Relaxed structures from a DFT study of these cases:
- aniline adsorbed on amorphous InGaZnO4 with 6.9 OH per nm²
- the reaction aniline → NHPh* + H* (by N-H scission) on amorphous InGaZnO4 with 6.9 OH per nm²
- the reaction OH* + aniline → NHPh* + H2O on amorphous InGaZnO4 with 6.9 OH per nm²

They can include metastable forms and reference structures, such as a clean host or a free molecule. Learned potentials proposed many of the starting structures, and made any amorphous part.

A slab (C6Ga12H19In12NO54Zn12), relaxed in r2SCAN+rVV10 with the first 49 atoms held:
116
Lattice="10.829 0 0 0.3179 10.7511 0 0 0 32.5" pbc="T T F"
H 6.159 1.301 6.038
H 9.985 6.903 6
O 6.706 1.677 6.732
H 1.832 8.44 6.737
O 10.09 6.826 6.95
O 8.868 9.608 7.05
H 6.772 5.285 7.134
O 2.513 8.651 7.381
H 3.297 10.146 7.561
Zn 3.717 7.121 7.902
Zn 6.086 3.032 8.03
O 6.423 4.947 7.963
O 2.601 5.678 8.016
In 7.698 0.346 8.124
Zn 0.766 6.134 8.088
Ga 9.493 8.29 8.071
O 3.888 10.652 8.162
O 5.386 7.717 8.442
O 4.489 2.702 9.114
O 0.259 7.92 9.051
O 1.716 3.176 9.243
Zn 1.709 9.127 9.236
Ga 4.83 9.322 9.173
O 7.258 2.042 9.269
In 2.622 1.39 9.402
H 9.552 5.044 9.396
O 10.501 5.272 9.447
O 6.345 10.305 9.376
O 8.415 7.617 9.45
In 3.377 4.463 9.578
In 6.727 6.307 9.645
O 9.246 10.39 9.787
O 0.994 0.127 9.881
O 3.435 8.628 10.243
In 5.629 1.426 10.6
O 8.09 4.944 10.619
O 4.987 5.459 10.582
Ga 10.218 0.599 10.681
O 9.913 2.411 10.734
Zn 8.079 2.971 10.749
In 10.23 7.105 10.838
In 7.68 9.351 10.783
In 0.573 3.853 10.89
O 3.678 0.929 11.12
O 2.184 5.177 11.183
Zn 4.381 7.154 11.381
O 6.286 7.765 11.385
O 6.467 2.804 11.964
Zn 2.419 8.978 11.968
O 0.583 8.495 11.896
O 6.573 0.081 11.96
O 1.553 2.372 12.112
O 10.398 5.524 12.211
Zn 5.706 4.599 12.274
Ga 8.679 4.961 12.434
O 8.804 8.322 12.36
O 9.993 0.344 12.517
Ga 2.922 1.241 12.863
O 3.312 7.342 12.917
Ga 10.269 9.332 13.088
O 8.906 3.279 13.211
O 7.177 5.7 13.194
Ga 7.216 7.548 13.186
In 2.347 5.397 13.259
In 10.765 2.171 13.447
O 3.009 10.126 13.365
In 6.617 1.293 13.564
O 4.286 4.588 13.638
O 4.495 1.635 13.878
Zn 4.207 8.759 13.885
O 5.994 8.611 14.151
O 1.691 1.389 14.447
O 0.966 4.048 14.505
Ga 4.772 3.234 14.749
O 1.463 6.511 14.83
O 10.8 9.631 14.812
O 7.585 0.019 14.906
O 6.635 2.938 15.038
Ga 8.448 3.338 15.031
O 8.207 7.778 14.997
Zn 1.86 10.374 15.146
H 1.922 7.253 15.277
O 9.785 2.098 15.459
Ga 7.117 9.228 15.489
O 9.168 4.921 15.568
Ga 0.244 5.365 15.707
Zn 9.289 0.273 15.787
In 1.53 2.616 16.094
O 2.201 8.707 16.142
O 3.656 3.224 16.257
Ga 8.573 6.534 16.274
Zn 10.983 8.525 16.457
H 6.2 1.151 16.814
H 3.733 4.005 16.815
O 10.345 6.794 16.792
H 2.737 8.856 16.928
O 1.476 0.786 17.053
O 1.009 4.36 17.181
N 6.537 9.279 17.256
O 10.2 10.075 17.393
H 0.672 0.541 17.537
O 7.242 6.403 17.495
H 6.576 8.351 17.672
C 6.66 0.865 17.751
H 0.495 4.368 17.992
H 9.564 9.978 18.113
C 7.022 10.257 18.111
H 7.461 5.806 18.215
H 7.138 2.877 18.264
C 7.192 1.839 18.58
C 7.583 9.931 19.36
H 7.611 8.89 19.667
C 7.765 1.505 19.805
C 7.78 0.169 20.191
H 8.172 2.269 20.456
H 8.525 10.637 21.146
